Relaxed structures: I-42d CuInTe2(110) on I-42d AgAlTe2(110)

1 cell of CuInTe2(110) on 1 of AgAlTe2(110), with [1-11] along [1-11]; the film is strained by +2.1% and −3.0% in the plane and +1.1% along its normal. The learned potential PET-MAD placed the film on the substrate, for up to three pairs of terminations. DFT then relaxed up to 6 Å on each side of the interface, with the rest of the substrate held and the rest of the film rigid, and the same atoms of each slab alone.

The interface (9 Ag, 9 Al, 11 Cu, 11 In and 40 Te atoms), relaxed in r2SCAN+rVV10:
80
Lattice="7.5008 0 0 -2.1458 7.1874 0 0 0 57.6" pbc="T T F"
Te 0.201 2.845 7.245
Te 2.62 6.291 7.892
Ag 7.16 0.499 8.513
Al 2.142 3.804 8.506
Ag -0.656 3.458 9.794
Te 3.977 2.705 9.982
Al 3.734 0.082 10.07
Te -0.849 6.293 10.217
Te 2.865 6.362 12.206
Al 0 0 12.296
Ag 2.677 3.594 12.296
Te 0.079 2.622 12.387
Te -0.994 6.216 14.446
Ag 3.75 0 14.537
Al -1.073 3.594 14.537
Te 3.938 2.768 14.628
Te 0.187 2.768 16.687
Ag 0 0 16.778
Al 2.677 3.594 16.778
Te 2.756 6.216 16.869
Te 3.829 2.622 18.928
Al 3.75 0 19.019
Ag -1.073 3.594 19.019
Te -0.886 6.362 19.11
Te 2.875 6.332 21.134
Al 7.495 0.005 21.242
Ag 2.693 3.551 21.292
Te 0.065 2.627 21.387
Te -0.987 6.21 23.363
Ag 1.604 7.172 23.434
Al 6.422 3.587 23.549
Te 3.931 2.749 23.65
Ag 0.068 0.099 25.657
Te 2.84 6.238 25.715
Te 0.158 2.845 25.763
Al 2.698 3.639 25.794
Cu 6.396 3.575 27.91
Te -1.003 6.148 27.922
In 3.728 0.004 28.012
Te 3.915 2.826 27.991
Te 0.204 2.809 29.982
Cu 2.662 3.606 30.112
In 7.485 0.019 30.222
Te 2.726 6.176 30.351
Te 3.78 2.6 32.201
Cu 3.733 0.036 32.387
In 6.416 3.599 32.357
Te -0.844 6.403 32.553
Te 2.892 6.421 34.436
Cu 7.487 0.017 34.582
In 2.658 3.613 34.585
Te 0.034 2.584 34.731
Te -1.04 6.18 36.655
In 3.732 0.018 36.801
Cu 6.413 3.612 36.8
Te 3.967 2.826 36.949
Te 0.214 2.827 38.872
In 7.482 0.019 39.021
Cu 2.664 3.61 39.018
Te 2.711 6.177 39.167
Te 3.784 2.586 41.091
Cu 3.736 0.018 41.237
In 6.41 3.611 41.238
Te -0.857 6.42 41.385
Te 2.892 6.421 43.309
Cu 7.487 0.017 43.454
In 2.658 3.613 43.457
Te 0.034 2.584 43.604
Te -1.04 6.18 45.528
Cu 6.41 3.609 45.675
In 1.589 7.175 45.67
Te 3.963 2.795 45.829
Te 0.302 2.846 47.698
In 7.468 0.076 47.871
Te 2.739 6.135 48.005
Cu 2.853 3.511 48.063
Cu 3.338 0.294 49.476
In 5.864 3.794 49.456
Te -0.997 6.412 50.26
Te 3.58 2.627 50.361

The strained slab of I-42d CuInTe2(110) alone (11 Cu, 11 In and 22 Te atoms), relaxed in r2SCAN+rVV10:
44
Lattice="7.5008 0 0 -2.1458 7.1874 0 0 0 35.84" pbc="T T F"
Te 3.876 3.002 6.601
Te -1.059 6.311 6.685
In 3.425 0.47 7.452
Cu 6.052 3.906 7.454
Te 0.256 2.814 8.941
Cu 2.794 3.467 8.871
In 7.422 0.013 9.066
Te 2.705 6.091 9.25
Te 3.807 2.6 11.1
Cu 3.732 0.021 11.276
In -1.066 3.621 11.278
Te -0.869 6.429 11.415
Te 2.898 6.418 13.338
Cu 7.493 0.014 13.484
In 2.665 3.61 13.487
Te 0.04 2.581 13.633
Te -1.033 6.176 15.557
In 3.739 0.015 15.704
Cu 6.42 3.609 15.703
Te 3.973 2.823 15.851
Te 0.221 2.824 17.774
In 7.488 0.016 17.923
Cu 2.67 3.607 17.92
Te 2.718 6.174 18.07
Te 3.79 2.583 19.993
Cu 3.743 0.015 20.139
In 6.416 3.608 20.14
Te -0.85 6.417 20.287
Te 2.898 6.418 22.211
Cu 7.493 0.014 22.357
In 2.665 3.61 22.359
Te 0.04 2.581 22.506
Te -1.033 6.176 24.43
Cu 6.416 3.606 24.577
In 1.595 7.172 24.572
Te 3.97 2.792 24.731
Te 0.309 2.843 26.6
In 7.474 0.073 26.773
Te 2.745 6.131 26.907
Cu 2.859 3.507 26.965
Cu 3.344 0.291 28.378
In 5.871 3.791 28.358
Te -0.991 6.409 29.162
Te 3.587 2.624 29.263
